Relaxed structures from a DFT study of the reaction HfCl4 → HfCl3* + Cl* (dissociative adsorption) on Mo(110), with half a layer of O in threefold hollows (2×1)

They can include metastable forms and reference structures, such as a clean host or a free molecule. Learned potentials proposed many of the starting structures, and made any amorphous part.

A slab (Mo64O8), relaxed in r2SCAN+rVV10 with the first 32 atoms held:
72
Lattice="10.8912 0 0 -3.6304 10.2683 0 0 0 27.5" pbc="T T F"
Mo 0.908 1.284 6
Mo 3.63 1.284 6
Mo 6.353 1.284 6
Mo 9.076 1.284 6
Mo 0 3.851 6
Mo 2.723 3.851 6
Mo 5.446 3.851 6
Mo 8.168 3.851 6
Mo -0.908 6.418 6
Mo 1.815 6.418 6
Mo 4.538 6.418 6
Mo 7.261 6.418 6
Mo -1.815 8.985 6
Mo 0.908 8.985 6
Mo 3.63 8.985 6
Mo 6.353 8.985 6
Mo 0 0 8.223
Mo 2.723 0 8.223
Mo 5.446 0 8.223
Mo 8.168 0 8.223
Mo -0.908 2.567 8.223
Mo 1.815 2.567 8.223
Mo 4.538 2.567 8.223
Mo 7.261 2.567 8.223
Mo -1.815 5.134 8.223
Mo 0.908 5.134 8.223
Mo 3.63 5.134 8.223
Mo 6.353 5.134 8.223
Mo -2.723 7.701 8.223
Mo 0 7.701 8.223
Mo 2.723 7.701 8.223
Mo 5.446 7.701 8.223
Mo 3.611 1.297 10.431
Mo 9.056 1.298 10.431
Mo 2.704 3.865 10.432
Mo 8.149 3.865 10.431
Mo 1.796 6.432 10.431
Mo 7.241 6.432 10.43
Mo 0.888 8.999 10.43
Mo 6.334 8.999 10.431
Mo 0.901 1.292 10.484
Mo 6.347 1.292 10.485
Mo -0.006 3.859 10.484
Mo 5.44 3.859 10.484
Mo -0.914 6.426 10.485
Mo 4.532 6.427 10.484
Mo -1.822 8.993 10.485
Mo 3.624 8.993 10.484
Mo 5.335 0.082 12.631
Mo 10.781 0.082 12.63
Mo 4.428 2.649 12.631
Mo 9.873 2.648 12.631
Mo 3.521 5.216 12.632
Mo 8.967 5.216 12.632
Mo 2.612 7.782 12.632
Mo 8.058 7.781 12.631
Mo 1.833 2.539 12.698
Mo 7.278 2.539 12.699
Mo 0.927 5.106 12.699
Mo 6.372 5.106 12.698
Mo 0.018 7.673 12.699
Mo 5.464 7.674 12.698
Mo -0.89 10.239 12.699
Mo 4.555 10.241 12.699
O 1.302 0.916 13.81
O 6.747 0.916 13.811
O 0.394 3.483 13.81
O 5.839 3.484 13.81
O -0.511 6.051 13.811
O 4.935 6.051 13.81
O -1.422 8.617 13.81
O 4.025 8.618 13.81

A slab (Cl4HfMo64O8), relaxed in r2SCAN+rVV10 with the first 32 atoms held:
77
Lattice="10.8912 0 0 -3.6304 10.2683 0 0 0 27.5" pbc="T T F"
Mo 0.908 1.284 6
Mo 3.63 1.284 6
Mo 6.353 1.284 6
Mo 9.076 1.284 6
Mo 0 3.851 6
Mo 2.723 3.851 6
Mo 5.446 3.851 6
Mo 8.168 3.851 6
Mo -0.908 6.418 6
Mo 1.815 6.418 6
Mo 4.538 6.418 6
Mo 7.261 6.418 6
Mo -1.815 8.985 6
Mo 0.908 8.985 6
Mo 3.63 8.985 6
Mo 6.353 8.985 6
Mo 0 0 8.223
Mo 2.723 0 8.223
Mo 5.446 0 8.223
Mo 8.168 0 8.223
Mo -0.908 2.567 8.223
Mo 1.815 2.567 8.223
Mo 4.538 2.567 8.223
Mo 7.261 2.567 8.223
Mo -1.815 5.134 8.223
Mo 0.908 5.134 8.223
Mo 3.63 5.134 8.223
Mo 6.353 5.134 8.223
Mo -2.723 7.701 8.223
Mo 0 7.701 8.223
Mo 2.723 7.701 8.223
Mo 5.446 7.701 8.223
Mo 9.055 1.295 10.412
Mo 8.155 3.859 10.406
Mo 1.804 6.433 10.44
Mo 7.244 6.445 10.406
Mo 0.898 8.994 10.434
Mo 6.336 9.007 10.424
Mo 0.905 1.291 10.485
Mo 3.621 1.304 10.457
Mo 6.335 1.303 10.496
Mo -0.008 3.843 10.46
Mo 2.716 3.855 10.457
Mo 5.436 3.866 10.486
Mo -0.908 6.422 10.469
Mo 4.523 6.44 10.495
Mo -1.819 8.996 10.481
Mo 3.622 9 10.48
Mo 5.333 0.038 12.635
Mo 10.77 0.072 12.629
Mo 9.857 2.651 12.608
Mo 6.412 5.114 12.617
Mo 3.552 5.184 12.627
Mo 8.956 5.226 12.604
Mo 8.045 7.781 12.629
Mo 1.789 2.527 12.693
Mo 7.292 2.517 12.672
Mo 0.896 5.113 12.689
Mo -0.024 7.691 12.666
Mo 5.444 7.657 12.678
Mo 2.587 7.773 12.693
Mo -0.896 10.237 12.693
Mo 4.552 10.219 12.688
Mo 4.383 2.632 12.779
O 1.282 0.89 13.805
O 6.75 0.898 13.797
O 0.377 3.448 13.811
O -0.556 6.062 13.779
O -1.441 8.616 13.803
O 4.09 8.629 13.832
O 6.019 3.504 13.912
O 5.158 6.013 14.027
Cl 2.332 6.013 14.653
Cl 3.717 2.558 15.294
Hf 5.143 4.627 15.474
Cl 7.347 4.819 16.246
Cl 4.119 5.323 17.461

A slab (Cl4HfMo64O8), relaxed in r2SCAN+rVV10 with the first 32 atoms held:
77
Lattice="10.8912 0 0 -3.6304 10.2683 0 0 0 27.5" pbc="T T F"
Mo 0.908 1.284 6
Mo 3.63 1.284 6
Mo 6.353 1.284 6
Mo 9.076 1.284 6
Mo 0 3.851 6
Mo 2.723 3.851 6
Mo 5.446 3.851 6
Mo 8.168 3.851 6
Mo -0.908 6.418 6
Mo 1.815 6.418 6
Mo 4.538 6.418 6
Mo 7.261 6.418 6
Mo -1.815 8.985 6
Mo 0.908 8.985 6
Mo 3.63 8.985 6
Mo 6.353 8.985 6
Mo 0 0 8.223
Mo 2.723 0 8.223
Mo 5.446 0 8.223
Mo 8.168 0 8.223
Mo -0.908 2.567 8.223
Mo 1.815 2.567 8.223
Mo 4.538 2.567 8.223
Mo 7.261 2.567 8.223
Mo -1.815 5.134 8.223
Mo 0.908 5.134 8.223
Mo 3.63 5.134 8.223
Mo 6.353 5.134 8.223
Mo -2.723 7.701 8.223
Mo 0 7.701 8.223
Mo 2.723 7.701 8.223
Mo 5.446 7.701 8.223
Mo 3.615 1.304 10.43
Mo 9.056 1.307 10.418
Mo 2.71 3.866 10.445
Mo 8.146 3.859 10.422
Mo 1.808 6.436 10.445
Mo 7.252 6.431 10.422
Mo 0.898 8.998 10.425
Mo 6.355 9.003 10.42
Mo 0.903 1.295 10.48
Mo 6.345 1.29 10.484
Mo -0.004 3.855 10.479
Mo 5.427 3.867 10.495
Mo -0.927 6.438 10.477
Mo 4.523 6.425 10.498
Mo -1.819 8.993 10.489
Mo 3.627 9 10.478
Mo 5.351 0.052 12.629
Mo 10.785 0.104 12.604
Mo 9.864 2.633 12.631
Mo 4.422 2.658 12.642
Mo 8.926 5.216 12.617
Mo 5.458 7.689 12.579
Mo 1.828 2.537 12.699
Mo 7.274 2.521 12.701
Mo 0.882 5.086 12.659
Mo 6.381 5.096 12.682
Mo 3.501 5.167 12.709
Mo -0.014 7.672 12.662
Mo 2.545 7.76 12.675
Mo 8.044 7.753 12.727
Mo -0.879 10.241 12.684
Mo 4.552 10.235 12.678
O 1.313 0.908 13.798
O 6.757 0.895 13.81
O 0.37 3.461 13.804
O 5.853 3.477 13.812
O -0.531 6.035 13.783
O -1.339 8.643 13.823
O 5.061 6.088 13.902
O 4.172 8.576 13.92
Cl 2.396 6.318 14.938
Cl 7.012 8.116 15.22
Hf 4.698 7.32 15.616
Cl 3.827 8.937 17.049
Cl 5.196 5.583 17.083

A slab (Cl4HfMo64O8), relaxed in r2SCAN+rVV10 with the first 32 atoms held:
77
Lattice="10.8912 0 0 -3.6304 10.2683 0 0 0 27.5" pbc="T T F"
Mo 0.908 1.284 6
Mo 3.63 1.284 6
Mo 6.353 1.284 6
Mo 9.076 1.284 6
Mo 0 3.851 6
Mo 2.723 3.851 6
Mo 5.446 3.851 6
Mo 8.168 3.851 6
Mo -0.908 6.418 6
Mo 1.815 6.418 6
Mo 4.538 6.418 6
Mo 7.261 6.418 6
Mo -1.815 8.985 6
Mo 0.908 8.985 6
Mo 3.63 8.985 6
Mo 6.353 8.985 6
Mo 0 0 8.223
Mo 2.723 0 8.223
Mo 5.446 0 8.223
Mo 8.168 0 8.223
Mo -0.908 2.567 8.223
Mo 1.815 2.567 8.223
Mo 4.538 2.567 8.223
Mo 7.261 2.567 8.223
Mo -1.815 5.134 8.223
Mo 0.908 5.134 8.223
Mo 3.63 5.134 8.223
Mo 6.353 5.134 8.223
Mo -2.723 7.701 8.223
Mo 0 7.701 8.223
Mo 2.723 7.701 8.223
Mo 5.446 7.701 8.223
Mo 3.616 1.305 10.431
Mo 9.056 1.307 10.417
Mo 2.71 3.866 10.445
Mo 8.147 3.86 10.421
Mo 1.808 6.436 10.446
Mo 7.251 6.43 10.421
Mo 0.898 8.998 10.424
Mo 6.355 9.004 10.419
Mo 0.903 1.294 10.48
Mo 6.345 1.291 10.484
Mo -0.005 3.855 10.478
Mo 5.425 3.868 10.496
Mo -0.927 6.438 10.477
Mo 4.522 6.427 10.497
Mo -1.819 8.993 10.489
Mo 3.627 9 10.478
Mo 5.351 0.051 12.628
Mo 10.786 0.104 12.606
Mo 9.864 2.634 12.63
Mo 4.421 2.66 12.646
Mo 8.927 5.217 12.616
Mo 5.458 7.689 12.579
Mo 1.827 2.537 12.699
Mo 7.274 2.521 12.699
Mo 0.881 5.086 12.659
Mo 6.382 5.096 12.681
Mo 3.503 5.166 12.708
Mo -0.015 7.673 12.661
Mo 2.544 7.763 12.674
Mo 8.043 7.756 12.727
Mo -0.879 10.241 12.684
Mo 4.552 10.236 12.677
O 1.312 0.908 13.799
O 6.757 0.894 13.809
O 0.371 3.461 13.805
O 5.855 3.478 13.812
O -0.531 6.037 13.782
O -1.34 8.642 13.824
O 5.062 6.086 13.901
O 4.174 8.575 13.921
Cl 2.396 6.313 14.927
Cl 7.012 8.113 15.23
Hf 4.7 7.317 15.616
Cl 5.188 5.567 17.071
Cl 3.813 8.922 17.052

A slab (Cl4HfMo64O8), relaxed in r2SCAN+rVV10 with the first 32 atoms held:
77
Lattice="10.8912 0 0 -3.6304 10.2683 0 0 0 27.5" pbc="T T F"
Mo 0.908 1.284 6
Mo 3.63 1.284 6
Mo 6.353 1.284 6
Mo 9.076 1.284 6
Mo 0 3.851 6
Mo 2.723 3.851 6
Mo 5.446 3.851 6
Mo 8.168 3.851 6
Mo -0.908 6.418 6
Mo 1.815 6.418 6
Mo 4.538 6.418 6
Mo 7.261 6.418 6
Mo -1.815 8.985 6
Mo 0.908 8.985 6
Mo 3.63 8.985 6
Mo 6.353 8.985 6
Mo 0 0 8.223
Mo 2.723 0 8.223
Mo 5.446 0 8.223
Mo 8.168 0 8.223
Mo -0.908 2.567 8.223
Mo 1.815 2.567 8.223
Mo 4.538 2.567 8.223
Mo 7.261 2.567 8.223
Mo -1.815 5.134 8.223
Mo 0.908 5.134 8.223
Mo 3.63 5.134 8.223
Mo 6.353 5.134 8.223
Mo -2.723 7.701 8.223
Mo 0 7.701 8.223
Mo 2.723 7.701 8.223
Mo 5.446 7.701 8.223
Mo 3.618 1.299 10.427
Mo 9.071 1.299 10.415
Mo 8.17 3.849 10.424
Mo 2.706 3.881 10.438
Mo 7.244 6.42 10.409
Mo 0.871 8.994 10.424
Mo 6.346 8.998 10.432
Mo 0.909 1.299 10.507
Mo 6.355 1.281 10.466
Mo -0.003 3.851 10.461
Mo 5.445 3.856 10.485
Mo -0.917 6.424 10.478
Mo 1.805 6.437 10.454
Mo 4.528 6.432 10.504
Mo -1.837 8.998 10.487
Mo 3.627 8.996 10.465
Mo 5.294 0.037 12.608
Mo 1.862 2.574 12.63
Mo 4.461 2.713 12.614
Mo 8.976 5.219 12.596
Mo 8.057 7.759 12.627
Mo 10.682 0.019 12.665
Mo 7.313 2.521 12.69
Mo 9.915 2.576 12.659
Mo 6.409 5.094 12.662
Mo 0.906 5.166 12.712
Mo 3.589 5.166 12.696
Mo 5.455 7.62 12.662
Mo -0.052 7.727 12.676
Mo 2.555 7.782 12.677
Mo 4.526 10.192 12.651
Mo 2.768 0.058 12.77
O 6.708 0.841 13.755
O 5.903 3.459 13.802
O 5.075 6.023 13.832
O -0.553 6.097 13.793
O 4.072 8.604 13.794
O -1.478 8.68 13.815
O 0.569 3.489 13.969
O 2.103 1.268 14.331
Cl 2.337 6.059 14.639
Cl 8.909 2.736 15.059
Cl 6.822 9.921 15.22
Hf 0.502 1.91 15.251
Cl 1.053 2.581 17.411

A slab (Cl4HfMo64O8), relaxed in r2SCAN+rVV10 with the first 32 atoms held:
77
Lattice="10.8912 0 0 -3.6304 10.2683 0 0 0 27.5" pbc="T T F"
Mo 0.908 1.284 6
Mo 3.63 1.284 6
Mo 6.353 1.284 6
Mo 9.076 1.284 6
Mo 0 3.851 6
Mo 2.723 3.851 6
Mo 5.446 3.851 6
Mo 8.168 3.851 6
Mo -0.908 6.418 6
Mo 1.815 6.418 6
Mo 4.538 6.418 6
Mo 7.261 6.418 6
Mo -1.815 8.985 6
Mo 0.908 8.985 6
Mo 3.63 8.985 6
Mo 6.353 8.985 6
Mo 0 0 8.223
Mo 2.723 0 8.223
Mo 5.446 0 8.223
Mo 8.168 0 8.223
Mo -0.908 2.567 8.223
Mo 1.815 2.567 8.223
Mo 4.538 2.567 8.223
Mo 7.261 2.567 8.223
Mo -1.815 5.134 8.223
Mo 0.908 5.134 8.223
Mo 3.63 5.134 8.223
Mo 6.353 5.134 8.223
Mo -2.723 7.701 8.223
Mo 0 7.701 8.223
Mo 2.723 7.701 8.223
Mo 5.446 7.701 8.223
Mo 3.617 1.299 10.423
Mo 9.071 1.297 10.433
Mo 2.706 3.881 10.43
Mo 8.159 3.856 10.411
Mo 7.243 6.428 10.412
Mo 0.883 8.991 10.419
Mo 0.896 1.305 10.506
Mo 6.353 1.282 10.469
Mo -0.004 3.854 10.458
Mo 5.44 3.858 10.477
Mo -0.915 6.424 10.477
Mo 1.807 6.436 10.452
Mo 4.527 6.437 10.502
Mo -1.838 9.008 10.495
Mo 3.629 8.998 10.473
Mo 6.348 9.01 10.45
Mo 5.301 0.028 12.621
Mo 1.865 2.571 12.641
Mo 9.856 2.635 12.632
Mo 4.43 2.693 12.624
Mo 8.969 5.229 12.595
Mo 8.046 7.76 12.63
Mo 10.698 0.047 12.737
Mo 7.278 2.517 12.676
Mo 0.887 5.13 12.719
Mo 6.395 5.094 12.657
Mo 3.578 5.151 12.69
Mo 5.454 7.639 12.668
Mo -0.047 7.7 12.676
Mo 2.55 7.78 12.677
Mo 4.515 10.201 12.664
Mo -0.879 10.258 12.704
O 6.703 0.861 13.774
O 5.879 3.464 13.799
O 5.061 6.029 13.817
O -0.556 6.078 13.803
O -1.459 8.636 13.811
O 4.058 8.605 13.799
O 0.568 3.461 13.995
O 1.622 1.025 14.078
Cl 2.329 6.046 14.632
Cl 8.86 2.858 15.141
Hf 0.29 1.917 15.265
Cl 6.528 9.951 15.289
Cl 1.246 2.468 17.311

A slab (Cl4HfMo64O8), relaxed in r2SCAN+rVV10 with the first 32 atoms held:
77
Lattice="10.8912 0 0 -3.6304 10.2683 0 0 0 27.5" pbc="T T F"
Mo 0.908 1.284 6
Mo 3.63 1.284 6
Mo 6.353 1.284 6
Mo 9.076 1.284 6
Mo 0 3.851 6
Mo 2.723 3.851 6
Mo 5.446 3.851 6
Mo 8.168 3.851 6
Mo -0.908 6.418 6
Mo 1.815 6.418 6
Mo 4.538 6.418 6
Mo 7.261 6.418 6
Mo -1.815 8.985 6
Mo 0.908 8.985 6
Mo 3.63 8.985 6
Mo 6.353 8.985 6
Mo 0 0 8.223
Mo 2.723 0 8.223
Mo 5.446 0 8.223
Mo 8.168 0 8.223
Mo -0.908 2.567 8.223
Mo 1.815 2.567 8.223
Mo 4.538 2.567 8.223
Mo 7.261 2.567 8.223
Mo -1.815 5.134 8.223
Mo 0.908 5.134 8.223
Mo 3.63 5.134 8.223
Mo 6.353 5.134 8.223
Mo -2.723 7.701 8.223
Mo 0 7.701 8.223
Mo 2.723 7.701 8.223
Mo 5.446 7.701 8.223
Mo 3.613 1.297 10.433
Mo 9.077 1.286 10.427
Mo 2.725 3.873 10.441
Mo 8.153 3.86 10.413
Mo 1.8 6.433 10.42
Mo 7.243 6.439 10.417
Mo 0.885 8.996 10.428
Mo 6.348 9.007 10.438
Mo 0.895 1.298 10.495
Mo 6.342 1.285 10.476
Mo 0.009 3.868 10.469
Mo 5.439 3.86 10.491
Mo -0.925 6.431 10.479
Mo 4.541 6.434 10.479
Mo -1.834 9.009 10.501
Mo 3.629 8.988 10.476
Mo 5.294 0.09 12.624
Mo 9.845 2.639 12.622
Mo 8.955 5.235 12.604
Mo 2.603 7.714 12.63
Mo 8.057 7.773 12.636
Mo 10.71 0.027 12.725
Mo 7.289 2.521 12.657
Mo 1.855 2.586 12.657
Mo 4.48 2.591 12.688
Mo 0.861 5.116 12.658
Mo 6.368 5.101 12.663
Mo 3.481 5.231 12.681
Mo 5.451 7.64 12.666
Mo 0.011 7.677 12.698
Mo -0.894 10.245 12.703
Mo 4.518 10.19 12.671
O 6.744 0.86 13.785
O 5.97 3.48 13.797
O -0.515 6.056 13.805
O 5 6.056 13.816
O -1.423 8.609 13.815
O 3.98 8.562 13.786
O 1.526 0.961 14.048
O 0.491 3.477 13.951
Cl 3.315 3.502 14.681
Cl 8.811 2.879 15.09
Hf 0.238 1.921 15.237
Cl 6.406 9.985 15.263
Cl 0.986 2.394 17.388

A slab (Cl4HfMo64O8), relaxed in r2SCAN+rVV10 with the first 32 atoms held:
77
Lattice="10.8912 0 0 -3.6304 10.2683 0 0 0 27.5" pbc="T T F"
Mo 0.908 1.284 6
Mo 3.63 1.284 6
Mo 6.353 1.284 6
Mo 9.076 1.284 6
Mo 0 3.851 6
Mo 2.723 3.851 6
Mo 5.446 3.851 6
Mo 8.168 3.851 6
Mo -0.908 6.418 6
Mo 1.815 6.418 6
Mo 4.538 6.418 6
Mo 7.261 6.418 6
Mo -1.815 8.985 6
Mo 0.908 8.985 6
Mo 3.63 8.985 6
Mo 6.353 8.985 6
Mo 0 0 8.223
Mo 2.723 0 8.223
Mo 5.446 0 8.223
Mo 8.168 0 8.223
Mo -0.908 2.567 8.223
Mo 1.815 2.567 8.223
Mo 4.538 2.567 8.223
Mo 7.261 2.567 8.223
Mo -1.815 5.134 8.223
Mo 0.908 5.134 8.223
Mo 3.63 5.134 8.223
Mo 6.353 5.134 8.223
Mo -2.723 7.701 8.223
Mo 0 7.701 8.223
Mo 2.723 7.701 8.223
Mo 5.446 7.701 8.223
Mo 3.613 1.299 10.447
Mo 9.064 1.303 10.396
Mo 8.15 3.869 10.411
Mo 7.237 6.432 10.417
Mo 6.334 8.999 10.405
Mo 0.902 1.275 10.455
Mo 6.342 1.304 10.486
Mo 0.005 3.859 10.473
Mo 2.713 3.858 10.45
Mo 5.421 3.865 10.504
Mo -0.91 6.423 10.475
Mo 1.815 6.435 10.451
Mo 4.52 6.449 10.495
Mo -1.813 8.984 10.473
Mo 0.905 8.996 10.451
Mo 3.616 9.004 10.504
Mo 10.784 0.113 12.597
Mo 9.875 2.64 12.601
Mo 8.937 5.194 12.613
Mo 8.022 7.774 12.614
Mo 4.604 10.246 12.636
Mo 5.302 0.07 12.655
Mo 7.285 2.514 12.659
Mo 1.809 2.553 12.71
Mo 4.483 2.621 12.687
Mo 0.868 5.101 12.66
Mo 6.366 5.093 12.682
Mo 3.49 5.193 12.686
Mo -0.025 7.65 12.681
Mo 2.551 7.702 12.742
Mo 5.481 7.656 12.687
Mo -0.92 10.236 12.687
O 1.293 0.877 13.821
O 0.334 3.487 13.789
O 5.987 3.472 13.823
O -0.557 6.026 13.79
O 4.996 6.057 13.822
O -1.452 8.576 13.786
O 6.971 0.888 14.013
O 4.299 8.673 14.032
Cl 3.22 3.502 14.654
Cl 4.343 0.24 15.175
Cl 1.989 7.347 15.281
Hf 3.02 9.599 15.259
Cl 4.02 10.103 17.295
